Relaxed structures from a DFT study of these cases:
- a Si dangling bond (backed by three Si, a centre of the Pb family) with N in place of the Si near the interface of Si4O5N2 on Si(001)
- a Si dangling bond (backed by three Si, a centre of the Pb family) near the interface of Si4O5N2 on Si(001)

They can include metastable forms and reference structures, such as a clean host or a free molecule. Learned potentials proposed many of the starting structures, and made any amorphous part.

A periodic cell (H5N23O54Si153, charge -1, net moment 1 μB), relaxed in r2SCAN:
235
Lattice="11.5491 0 0 0 11.5491 0 -0.5436 -0.5228 28.8671" pbc="T T T"
O 10.918 7.282 0.136
O 0.409 11.34 0.297
O 3.304 11.31 0.323
Si 9.309 3.825 0.544
Si 10.314 11.408 0.509
O 5.148 6.019 0.591
Si 4.575 7.533 0.648
Si 4.948 11.247 0.628
Si 2.196 3.557 0.666
Si 5.184 3.276 0.827
Si 9.482 7.441 0.995
Si 2.279 7.582 1.028
Si 1.852 11.344 1.133
Si 9.569 1.782 1.812
O 5.574 8.074 1.815
Si 5.474 5.229 2.038
Si 1.803 5.521 2.042
Si 9.563 9.569 1.969
Si 5.487 1.453 2.137
Si 1.845 1.824 2.245
Si 9.397 5.502 2.211
Si 5.547 9.658 2.288
Si 1.825 9.416 2.397
Si 7.588 1.719 3.266
Si 11.357 1.854 3.424
Si 7.404 5.592 3.412
Si 11.405 5.555 3.441
Si 7.626 9.641 3.401
Si 3.663 5.556 3.523
Si 11.342 9.445 3.534
Si 3.706 1.722 3.646
Si 3.704 9.556 3.751
Si 7.506 7.596 4.722
Si 7.59 -0.071 4.828
Si 7.497 3.647 4.752
Si 11.351 7.489 4.843
Si 11.364 11.442 4.803
Si 3.708 3.684 4.941
Si 11.375 3.7 4.88
Si 3.707 7.507 4.902
Si 3.653 11.44 5.066
Si 9.476 -0.109 6.215
Si 9.41 3.701 6.192
Si 1.738 7.529 6.212
Si 5.652 7.549 6.217
Si 9.402 7.524 6.174
Si 5.668 11.424 6.243
Si 1.747 3.685 6.257
Si 5.654 3.68 6.25
Si 1.675 11.43 6.269
Si 9.439 9.479 7.539
Si 1.725 1.779 7.63
Si 5.632 1.765 7.621
Si 9.45 1.79 7.598
Si 1.744 5.626 7.61
Si 5.66 5.627 7.604
Si 9.406 5.624 7.589
Si 1.711 9.473 7.558
Si 5.626 9.483 7.582
Si 3.679 1.753 8.944
Si 3.65 9.5 8.899
Si 11.357 9.491 8.929
Si 7.537 1.756 8.987
Si 11.365 1.778 8.982
Si 3.699 5.638 8.956
Si 7.533 5.63 9.042
Si 11.35 5.632 8.963
Si 7.542 9.498 8.958
Si -0.174 -0.157 10.345
Si 3.652 -0.163 10.315
Si -0.178 3.691 10.326
Si 3.682 3.674 10.292
Si -0.178 7.596 10.303
Si 3.657 7.607 10.291
Si 7.524 -0.155 10.383
Si 7.517 3.651 10.362
Si 7.537 7.616 10.366
Si 1.759 -0.162 11.725
Si 5.545 -0.153 11.709
Si 9.472 -0.149 11.739
Si 9.458 3.612 11.688
Si 1.767 3.661 11.659
Si 5.565 3.655 11.7
Si 1.742 7.579 11.68
Si 9.493 7.646 11.704
Si 5.559 7.699 11.672
Si 9.48 5.617 12.858
Si 5.537 5.703 12.857
Si 1.752 5.6 12.969
Si 5.503 1.717 13.125
Si 1.739 1.77 13.096
Si 1.793 9.472 13.12
Si 9.498 1.724 13.165
Si 9.505 9.547 13.188
Si 5.556 9.573 13.205
Si 7.512 5.784 14.056
Si -0.215 5.444 14.255
Si 3.696 5.699 14.302
Si 7.477 1.722 14.405
Si 7.543 9.64 14.533
Si -0.09 1.657 14.592
Si 3.576 1.765 14.578
Si -0.071 9.515 14.56
Si 3.618 9.543 14.656
Si 7.312 3.864 15.292
Si -0.129 7.377 15.515
Si 7.518 7.563 15.6
Si 3.603 3.836 15.731
Si -0.258 3.631 15.857
Si 3.721 7.487 15.875
Si 7.602 -0.019 16.043
Si 3.335 -0.075 16.128
Si 0.218 -0.203 16.157
Si 9.057 3.875 16.743
Si 5.605 4.462 16.803
Si 9.483 7.109 16.766
Si 5.765 6.812 16.949
Si 1.679 6.853 16.876
Si 1.71 4.399 17.024
N 1.773 -0.116 17.17
Si 5.481 -0.029 17.309
N 9.262 5.451 17.394
Si 9.737 -0.053 17.498
O 8.283 2.798 17.787
O 1.342 7.819 18.164
O 5.389 10.094 18.198
N 5.637 1.363 18.414
O 6.012 3.971 18.358
N 9.76 7.646 18.418
O 2.068 3.724 18.488
O 6.257 6.988 18.515
O 9.433 10.245 18.487
O 10.12 1.146 18.569
Si 6.881 2.619 18.599
Si 9.676 6.014 18.927
Si 1.821 -0.038 18.993
N 3.51 -0.088 19.428
O 11.106 5.434 19.425
Si 9.376 8.941 19.433
O 3.377 8.678 19.53
Si 4.395 9.945 19.497
Si 1.763 8.396 19.591
Si 4.502 1.318 19.744
N 1.031 1.483 19.689
N 1.124 10.051 19.809
Si 1.915 3.03 19.938
Si 7.12 7.059 19.885
Si 10.872 1.349 19.997
N 7.788 8.657 20.033
O 7.378 2.328 20.106
N 8.466 5.918 20.11
N 3.444 2.501 20.546
O 1.314 7.133 20.619
O 10.394 9.066 20.747
O 7.537 -0.309 20.799
Si 0.431 5.706 20.769
O 5.364 9.731 20.781
O 10.662 0.049 20.929
O 10.186 2.525 20.897
O 1.306 4.283 20.894
H 6.13 6.826 20.939
Si 6.972 9.744 21.055
Si -0.045 10.235 21.077
Si 7.02 1.179 21.211
N 5.328 1.122 21.298
Si 9.004 5.642 21.711
H 2.866 0.484 22.033
Si 3.843 1.578 22.034
N 10.744 5.862 22
Si 9.246 2.671 22.242
O 8.612 4.154 22.207
O 7.985 1.649 22.426
O 8.099 6.7 22.545
O 7.256 9.27 22.596
O 0.674 10.333 22.55
Si 7.214 7.812 23.305
O 5.633 7.396 23.363
O 3.93 2.018 23.604
O 10.147 2.458 23.56
H 1.238 4.715 23.713
Si 10.951 6.156 23.691
O 10.781 7.741 24.039
Si 1.033 10.86 24.075
H 7.065 4.378 24.329
N 0.852 5.457 24.284
O 3.228 8.078 24.318
O 2.525 -0.084 24.351
O 9.637 5.531 24.438
O 0.037 0.514 24.49
Si 4.705 7.501 24.685
Si 3.585 1.03 24.894
Si 10.51 1.643 24.904
N 7.826 7.751 24.906
N 0.876 9.47 25.064
N 7.102 4.952 25.16
Si 8.378 6.087 25.302
Si 10.904 8.746 25.314
O 4.924 0.273 25.405
O 4.594 6.022 25.38
O 9.788 9.904 25.428
Si 2.19 8.491 25.516
O 9.245 0.908 25.603
N 5.37 8.621 25.811
O -0.464 2.731 25.946
Si 1.341 5.535 25.942
Si 7.053 8.832 26.027
N 7.276 10.555 26.021
O 3.034 1.948 26.108
Si 5.731 5.139 26.169
O 1.804 7.065 26.191
Si 8.909 11.008 26.247
O 2.469 4.456 26.372
O 2.944 9.373 26.631
Si 5.931 -0.081 26.65
O 10.895 7.897 26.686
N 5.094 3.667 26.789
N 8.867 6.159 26.925
Si 3.398 3.279 27.005
N -0.008 5.233 26.977
Si 4.438 9.101 27.163
O 6.49 1.298 27.297
Si -0.392 3.585 27.318
O 6.295 6.031 27.414
Si 10.459 6.499 27.402
O 7.45 8.379 27.542
O 9.236 10.996 27.838
Si 6.069 2.748 27.935
Si 7.63 6.794 27.943
N 5.086 10.538 27.869
O 0.707 2.836 28.221
O 9.847 3.537 28.229
O 4.357 7.882 28.204
O 7.412 3.45 28.494
H 1.213 7.298 28.538
N 3.182 2.98 28.718

A periodic cell (H5N23O54Si153), relaxed in HSE06:
235
Lattice="11.5491 0 0 0 11.5491 0 -0.5436 -0.5228 28.8671" pbc="T T T"
O 10.921 7.274 0.133
O 0.397 11.347 0.34
O 3.298 11.308 0.351
Si 9.31 3.82 0.55
Si 10.304 11.41 0.527
O 5.145 6.031 0.615
Si 4.941 11.245 0.63
Si 2.196 3.564 0.666
Si 4.574 7.542 0.674
Si 5.17 3.288 0.826
Si 9.488 7.439 0.983
Si 2.277 7.585 1.052
Si 1.847 11.348 1.154
Si 9.572 1.786 1.832
O 5.564 8.077 1.851
Si 9.565 9.562 1.977
Si 5.479 1.461 2.139
Si 5.467 5.235 2.051
Si 1.809 5.522 2.06
Si 9.398 5.506 2.213
Si 1.849 1.832 2.256
Si 5.54 9.664 2.303
Si 1.822 9.419 2.416
Si 7.584 1.721 3.275
Si 11.359 1.862 3.436
Si 7.406 5.594 3.418
Si 11.405 5.555 3.449
Si 7.625 9.643 3.407
Si 3.662 5.562 3.539
Si 11.338 9.447 3.547
Si 3.708 1.726 3.657
Si 3.701 9.562 3.767
Si 7.505 7.598 4.722
Si 7.588 -0.068 4.831
Si 7.502 3.649 4.755
Si 11.352 7.489 4.847
Si 11.363 11.448 4.806
Si 3.712 3.688 4.95
Si 11.376 3.706 4.89
Si 3.71 7.511 4.912
Si 3.651 11.448 5.077
Si 9.476 -0.102 6.216
Si 9.41 3.704 6.199
Si 1.738 7.531 6.216
Si 9.401 7.527 6.175
Si 5.657 7.551 6.223
Si 5.669 11.427 6.246
Si 1.671 -0.112 6.273
Si 1.75 3.688 6.263
Si 5.66 3.679 6.255
Si 9.44 9.485 7.539
Si 1.726 1.782 7.634
Si 5.637 1.766 7.625
Si 9.451 1.793 7.603
Si 1.747 5.63 7.615
Si 5.669 5.629 7.61
Si 9.404 5.629 7.595
Si 1.71 9.479 7.557
Si 5.63 9.486 7.584
Si 3.682 1.756 8.942
Si 3.651 9.505 8.891
Si 11.358 9.495 8.926
Si 7.54 1.758 8.99
Si 11.367 1.782 8.983
Si 3.704 5.64 8.953
Si 11.35 5.638 8.962
Si 7.543 9.502 8.958
Si 7.537 5.633 9.052
Si -0.17 -0.154 10.34
Si 3.656 -0.161 10.309
Si -0.177 3.697 10.322
Si 3.689 3.676 10.287
Si -0.177 7.603 10.299
Si 3.661 7.613 10.281
Si 7.528 -0.152 10.383
Si 7.523 3.649 10.366
Si 7.539 7.624 10.368
Si 1.764 -0.16 11.719
Si 5.547 -0.152 11.707
Si 9.477 -0.147 11.735
Si 9.467 3.614 11.69
Si 1.772 3.669 11.651
Si 5.569 3.654 11.7
Si 1.744 7.582 11.673
Si 5.556 7.707 11.67
Si 9.496 7.652 11.705
Si 5.538 5.707 12.845
Si 9.486 5.62 12.854
Si 1.757 5.605 12.962
Si 5.506 1.718 13.122
Si 1.742 1.776 13.08
Si 1.797 9.474 13.112
Si 9.505 1.724 13.162
Si 5.556 9.577 13.204
Si 9.508 9.55 13.184
Si 7.513 5.79 14.038
Si -0.209 5.452 14.245
Si 3.703 5.701 14.289
Si 7.482 1.723 14.396
Si -0.062 9.518 14.55
Si 7.545 9.644 14.526
Si -0.08 1.667 14.581
Si 3.571 1.771 14.564
Si 3.618 9.543 14.65
Si 7.319 3.87 15.273
Si -0.122 7.38 15.511
Si 7.525 7.562 15.584
Si 3.605 3.842 15.716
Si -0.259 3.642 15.843
Si 3.735 7.483 15.861
Si 7.598 -0.013 16.037
Si 0.224 -0.195 16.146
Si 3.327 -0.069 16.121
Si 9.055 3.881 16.732
Si 5.61 4.464 16.782
Si 9.486 7.102 16.758
Si 5.778 6.812 16.94
Si 1.693 6.854 16.864
Si 1.713 4.4 17.013
N 1.772 -0.109 17.15
Si 5.472 -0.023 17.307
N 9.269 5.451 17.39
Si 9.738 -0.045 17.49
O 8.274 2.791 17.751
O 1.372 7.813 18.154
O 5.38 10.099 18.18
O 6.012 3.965 18.328
N 5.629 1.37 18.395
N 9.749 7.65 18.4
O 2.063 3.721 18.469
O 6.277 6.989 18.497
O 9.437 10.242 18.456
O 10.128 1.147 18.557
Si 6.879 2.616 18.578
Si 9.676 6.024 18.925
Si 1.824 -0.033 18.983
N 3.513 -0.08 19.403
O 11.106 5.454 19.422
Si 9.378 8.949 19.418
O 3.387 8.686 19.524
Si 4.398 9.955 19.488
Si 1.777 8.397 19.583
Si 4.5 1.327 19.731
N 1.034 1.484 19.67
N 1.138 10.052 19.795
Si 1.915 3.035 19.924
Si 7.129 7.072 19.876
Si 10.879 1.345 19.988
N 7.793 8.672 20.021
O 7.383 2.32 20.076
N 8.471 5.934 20.109
N 3.44 2.502 20.533
O 1.322 7.139 20.607
O 10.408 9.07 20.717
O 7.537 -0.304 20.806
Si 0.434 5.718 20.762
O 5.37 9.747 20.765
O 10.675 0.041 20.907
O 10.195 2.508 20.9
O 1.305 4.291 20.872
H 6.129 6.847 20.923
Si 6.974 9.75 21.051
Si -0.032 10.232 21.064
Si 7.02 1.187 21.195
N 5.329 1.137 21.274
Si 9.011 5.653 21.71
H 2.879 0.478 22.019
Si 3.846 1.58 22.021
N 10.751 5.88 21.997
Si 9.252 2.669 22.24
O 8.637 4.157 22.19
O 7.975 1.669 22.408
O 8.089 6.698 22.54
O 0.677 10.336 22.54
O 7.247 9.262 22.585
Si 7.204 7.809 23.3
O 5.625 7.399 23.365
O 3.94 2.01 23.593
O 10.132 2.44 23.567
H 1.252 4.741 23.699
Si 10.949 6.165 23.69
O 10.778 7.744 24.052
Si 1.031 10.858 24.068
O 2.516 -0.071 24.341
H 7.067 4.374 24.339
N 0.843 5.455 24.285
O 3.23 8.07 24.327
O 9.63 5.541 24.423
O 0.027 0.501 24.488
Si 4.706 7.498 24.692
Si 3.587 1.03 24.885
Si 10.503 1.629 24.909
N 7.813 7.752 24.902
N 0.881 9.467 25.058
N 7.106 4.953 25.164
Si 8.376 6.094 25.293
Si 10.909 8.745 25.325
O 4.914 0.262 25.407
O 4.606 6.022 25.387
Si 2.189 8.482 25.519
O 9.785 9.89 25.464
O 9.245 0.893 25.616
N 5.366 8.616 25.824
Si 1.336 5.53 25.939
O -0.474 2.712 25.958
Si 7.048 8.831 26.029
N 7.27 10.553 26.038
O 3.05 1.956 26.099
Si 5.74 5.141 26.173
O 1.802 7.056 26.191
Si 8.905 11 26.267
O 2.466 4.454 26.37
O 2.939 9.353 26.642
Si 5.917 -0.087 26.652
O 10.914 7.891 26.693
N 5.096 3.673 26.799
N 8.873 6.168 26.914
Si 3.401 3.284 26.998
N -0.012 5.223 26.973
Si 4.433 9.095 27.173
O 6.461 1.294 27.305
Si -0.401 3.579 27.319
O 6.306 6.021 27.425
Si 10.464 6.496 27.397
O 7.449 8.375 27.541
Si 6.061 2.746 27.938
Si 7.638 6.794 27.932
N 5.074 10.536 27.877
O 9.227 10.999 27.861
O 0.689 2.843 28.243
O 9.84 3.538 28.234
O 4.359 7.897 28.239
O 7.405 3.42 28.523
H 1.214 7.285 28.56
N 3.175 2.989 28.716

A periodic cell (H5N23O54Si153, charge +1, net moment 1 μB), relaxed in HSE06:
235
Lattice="11.5491 0 0 0 11.5491 0 -0.5436 -0.5228 28.8671" pbc="T T T"
O 10.919 7.273 0.132
O 0.395 11.348 0.355
O 3.299 11.314 0.37
Si 9.308 3.821 0.543
Si 10.3 11.412 0.525
O 5.147 6.029 0.622
Si 4.944 11.249 0.625
Si 2.193 3.563 0.662
Si 4.579 7.542 0.674
Si 5.167 3.285 0.818
Si 9.484 7.437 0.976
Si 2.28 7.583 1.05
Si 1.845 11.349 1.16
Si 9.57 1.789 1.837
O 5.568 8.079 1.853
Si 9.56 9.56 1.979
Si 5.484 1.465 2.146
Si 5.47 5.232 2.053
Si 1.81 5.522 2.068
Si 9.4 5.506 2.213
Si 1.845 1.837 2.269
Si 5.541 9.662 2.31
Si 1.82 9.411 2.423
Si 7.586 1.722 3.279
Si 11.356 1.864 3.44
Si 7.41 5.59 3.419
Si 11.405 5.552 3.449
Si 7.625 9.644 3.413
Si 3.663 5.553 3.541
Si 11.333 9.451 3.546
Si 3.71 1.725 3.657
Si 3.696 9.558 3.771
Si 7.507 7.597 4.724
Si 7.59 -0.068 4.838
Si 7.504 3.649 4.76
Si 11.355 7.489 4.848
Si 11.363 11.447 4.814
Si 11.375 3.708 4.898
Si 3.713 7.504 4.917
Si 3.712 3.685 4.959
Si 3.654 11.442 5.084
Si 9.475 -0.101 6.223
Si 9.411 3.704 6.203
Si 1.739 7.531 6.216
Si 5.66 7.549 6.224
Si 9.402 7.527 6.174
Si 1.671 -0.112 6.277
Si 1.75 3.687 6.266
Si 5.662 3.677 6.257
Si 5.672 11.427 6.251
Si 9.442 9.483 7.541
Si 1.728 1.783 7.639
Si 5.638 1.767 7.63
Si 9.453 1.795 7.607
Si 1.748 5.629 7.616
Si 5.667 5.628 7.611
Si 9.406 5.63 7.595
Si 1.716 9.476 7.561
Si 5.631 9.484 7.586
Si 3.684 1.755 8.945
Si 3.656 9.504 8.894
Si 11.358 9.496 8.925
Si 7.542 1.756 8.992
Si 11.367 1.781 8.984
Si 3.706 5.64 8.953
Si 7.538 5.635 9.049
Si 11.351 5.64 8.961
Si 7.545 9.501 8.958
Si -0.167 -0.155 10.339
Si 3.659 -0.161 10.311
Si -0.174 3.698 10.319
Si 3.688 3.678 10.286
Si -0.174 7.602 10.297
Si 3.662 7.61 10.281
Si 7.529 -0.153 10.382
Si 7.524 3.652 10.361
Si 7.538 7.621 10.364
Si 1.764 -0.16 11.719
Si 5.551 -0.153 11.707
Si 9.479 -0.148 11.731
Si 9.468 3.614 11.686
Si 1.772 3.669 11.651
Si 5.572 3.653 11.698
Si 1.745 7.584 11.673
Si 5.559 7.707 11.671
Si 9.496 7.655 11.702
Si 9.488 5.621 12.846
Si 5.535 5.705 12.842
Si 1.758 5.607 12.957
Si 5.507 1.72 13.119
Si 1.744 1.775 13.078
Si 1.798 9.474 13.112
Si 9.508 1.723 13.158
Si 5.556 9.578 13.203
Si 9.509 9.552 13.181
Si 7.515 5.79 14.036
Si -0.209 5.453 14.243
Si 3.701 5.701 14.29
Si 7.485 1.721 14.394
Si 7.546 9.647 14.524
Si -0.079 1.667 14.579
Si 3.572 1.769 14.563
Si -0.063 9.52 14.55
Si 3.618 9.544 14.65
Si 7.316 3.869 15.267
Si -0.12 7.381 15.507
Si 7.525 7.563 15.578
Si 3.605 3.84 15.712
Si -0.256 3.643 15.836
Si 3.736 7.484 15.859
Si 7.597 -0.012 16.038
Si 0.225 -0.193 16.148
Si 3.326 -0.069 16.124
Si 9.055 3.881 16.732
Si 5.612 4.465 16.78
Si 9.486 7.101 16.759
Si 5.779 6.815 16.94
Si 1.692 6.855 16.866
Si 1.715 4.4 17.014
N 1.772 -0.108 17.145
Si 5.471 -0.022 17.31
N 9.27 5.45 17.385
Si 9.738 -0.043 17.494
O 8.272 2.789 17.742
O 1.37 7.816 18.15
O 5.381 10.099 18.176
O 6.016 3.967 18.321
N 5.628 1.373 18.391
N 9.747 7.65 18.396
O 9.435 10.24 18.449
O 2.064 3.718 18.466
O 6.281 6.989 18.492
O 10.127 1.15 18.556
Si 6.879 2.615 18.577
Si 9.675 6.024 18.925
Si 1.824 -0.032 18.986
N 3.515 -0.079 19.397
O 11.106 5.455 19.416
Si 9.377 8.949 19.417
O 3.388 8.686 19.516
Si 4.398 9.955 19.487
Si 1.778 8.398 19.581
Si 4.5 1.328 19.731
N 1.034 1.484 19.666
N 1.138 10.052 19.792
Si 1.915 3.035 19.925
Si 7.128 7.073 19.877
Si 10.879 1.346 19.99
N 7.793 8.671 20.019
O 7.386 2.319 20.072
N 8.47 5.934 20.107
N 3.44 2.502 20.533
O 1.321 7.14 20.602
O 10.409 9.069 20.711
O 7.538 -0.304 20.802
Si 0.433 5.719 20.759
O 5.369 9.747 20.762
O 10.675 0.04 20.904
O 10.197 2.509 20.9
O 1.304 4.292 20.867
H 6.123 6.845 20.919
Si 6.974 9.751 21.05
Si -0.032 10.231 21.063
Si 7.022 1.187 21.194
N 5.331 1.139 21.272
Si 9.01 5.652 21.709
H 2.886 0.475 22.018
Si 3.849 1.579 22.022
N 10.751 5.882 21.994
Si 9.252 2.67 22.24
O 8.636 4.157 22.188
O 7.976 1.668 22.407
O 8.087 6.697 22.539
O 0.678 10.33 22.537
O 7.247 9.263 22.583
Si 7.203 7.809 23.298
O 5.623 7.401 23.366
O 3.941 2.008 23.594
O 10.13 2.443 23.568
H 1.275 4.77 23.689
Si 10.948 6.167 23.687
O 10.771 7.746 24.049
Si 1.03 10.855 24.065
O 2.514 -0.074 24.341
H 7.063 4.375 24.337
N 0.843 5.461 24.286
O 3.227 8.071 24.332
O 9.632 5.54 24.424
O 0.024 0.496 24.482
Si 4.704 7.5 24.69
Si 3.585 1.028 24.882
Si 10.504 1.627 24.905
N 7.811 7.751 24.902
N 0.879 9.466 25.06
N 7.105 4.951 25.165
Si 8.375 6.093 25.289
Si 10.907 8.744 25.323
O 4.911 0.261 25.411
O 4.603 6.024 25.389
Si 2.186 8.481 25.523
O 9.783 9.889 25.468
O 9.246 0.895 25.619
N 5.364 8.618 25.825
Si 1.334 5.532 25.938
O -0.465 2.705 25.958
Si 7.047 8.831 26.028
N 7.27 10.553 26.042
O 3.048 1.953 26.1
Si 5.738 5.143 26.171
O 1.804 7.056 26.202
Si 8.905 11.002 26.265
O 2.462 4.455 26.375
Si 5.918 -0.085 26.65
O 10.912 7.89 26.693
O 2.935 9.354 26.65
N 5.094 3.675 26.799
N 8.87 6.167 26.913
Si 3.399 3.283 26.99
N -0.015 5.221 26.974
Si 4.431 9.095 27.171
O 6.463 1.293 27.309
Si -0.405 3.577 27.312
O 6.301 6.019 27.43
Si 10.461 6.495 27.393
O 7.446 8.375 27.542
Si 6.059 2.746 27.931
Si 7.635 6.795 27.926
N 5.072 10.538 27.88
O 9.227 11.002 27.863
O 9.831 3.531 28.225
O 4.361 7.903 28.246
O 0.677 2.844 28.253
O 7.394 3.423 28.536
H 1.211 7.285 28.561
N 3.171 2.986 28.716
